Relaxed structures from a DFT study of Ti on Co's site in CoSi (P213)

They can include metastable forms and reference structures, such as a clean host or a free molecule. Learned potentials proposed many of the starting structures, and made any amorphous part.

A periodic cell (Co63Si64Ti, net moment 2.9 μB), relaxed in r2SCAN:
128
Lattice="0 8.764 8.764 8.764 0 8.764 8.764 8.764 0" pbc="T T T"
Ti 0.631 0.631 0.631
Co 5.022 5.027 0.64
Co 3.776 2.871 1.556
Co 8.13 7.233 1.558
Co 5.938 3.752 2.835
Co 10.322 8.171 2.763
Co 1.556 3.776 2.871
Si 5.065 5.89 2.881
Co 5.895 8.108 2.858
Si 9.47 10.341 3.015
Si 3.709 3.709 3.709
Co 7.216 5.949 3.732
Si 8.076 8.107 3.684
Co 2.871 1.556 3.776
Co 2.835 5.938 3.752
Co 7.193 10.329 3.77
Co 5.027 0.64 5.022
Co 0.64 5.022 5.027
Co 5.029 5.029 5.029
Co 9.403 5.032 5.014
Co 5.014 9.403 5.032
Co 9.407 9.394 5.048
Si 5.89 2.881 5.065
Si 5.884 7.258 5.076
Si 10.266 7.258 5.066
Si 10.286 11.648 5.092
Co 3.752 2.835 5.938
Co 8.108 2.858 5.895
Si 2.881 5.065 5.89
Si 7.258 5.076 5.884
Co 3.732 7.216 5.949
Co 8.123 7.219 5.927
Co 12.504 7.21 5.929
Si 7.251 9.444 5.898
Si 11.651 9.446 5.903
Co 8.125 11.589 5.936
Co 5.949 3.732 7.216
Co 10.329 3.77 7.193
Co 1.558 8.13 7.233
Co 5.927 8.123 7.219
Co 10.312 8.123 7.213
Co 14.675 8.123 7.194
Co 5.929 12.504 7.21
Co 10.319 12.496 7.217
Si 5.076 5.884 7.258
Si 9.444 5.898 7.251
Si 5.066 10.266 7.258
Si 9.448 10.269 7.267
Si 13.828 10.27 7.253
Si 9.445 14.627 7.252
Co 7.233 1.558 8.13
Si 8.107 3.684 8.076
Co 2.858 5.895 8.108
Co 7.219 5.927 8.123
Co 11.589 5.936 8.125
Si 3.684 8.076 8.107
Si 8.077 8.077 8.077
Si 12.452 8.074 8.075
Co 7.213 10.312 8.123
Co 11.597 10.313 8.126
Si 8.075 12.452 8.074
Si 12.47 12.451 8.079
Co 7.194 14.675 8.123
Co 2.763 10.322 8.171
Co 5.032 5.014 9.403
Co 9.394 5.048 9.407
Si 5.898 7.251 9.444
Si 10.269 7.267 9.448
Si 14.627 7.252 9.445
Co 5.048 9.407 9.394
Co 9.403 9.403 9.403
Co 13.759 9.405 9.396
Si 10.273 11.63 9.449
Si 14.644 11.638 9.442
Si 5.903 11.651 9.446
Co 9.396 13.759 9.405
Si 10.298 15.878 9.446
Si 10.341 3.015 9.47
Co 8.171 2.763 10.322
Si 7.258 5.066 10.266
Si 11.648 5.092 10.286
Co 3.77 7.193 10.329
Co 8.123 7.213 10.312
Co 12.496 7.217 10.319
Si 7.267 9.448 10.269
Si 11.63 9.449 10.273
Si 15.878 9.446 10.298
Si 3.015 9.47 10.341
Co 8.126 11.597 10.313
Co 12.506 11.591 10.318
Si 7.253 13.828 10.27
Si 11.656 13.813 10.273
Co 5.936 8.125 11.589
Co 10.313 8.126 11.597
Si 5.092 10.286 11.648
Si 9.449 10.273 11.63
Co 10.318 12.506 11.591
Co 14.716 12.496 11.583
Si 9.442 14.644 11.638
Si 13.841 14.641 11.637
Si 9.446 5.903 11.651
Si 13.813 10.273 11.656
Co 7.21 5.929 12.504
Si 8.074 8.075 12.452
Si 12.451 8.079 12.47
Co 7.217 10.319 12.496
Co 11.591 10.318 12.506
Si 8.079 12.47 12.451
Si 12.461 12.461 12.461
Si 16.836 12.472 12.473
Co 11.583 14.716 12.496
Si 12.473 16.836 12.472
Si 10.27 7.253 13.828
Co 9.405 9.396 13.759
Si 14.641 11.637 13.841
Si 10.273 11.656 13.813
Co 13.779 13.779 13.779
Si 14.646 16.015 13.82
Si 7.252 9.445 14.627
Si 11.638 9.442 14.644
Si 11.637 13.841 14.641
Si 16.015 13.82 14.646
Co 8.123 7.194 14.675
Co 12.496 11.583 14.716
Si 9.446 10.298 15.878
Si 13.82 14.646 16.015
Si 12.472 12.473 16.836
Si 16.785 16.785 16.785
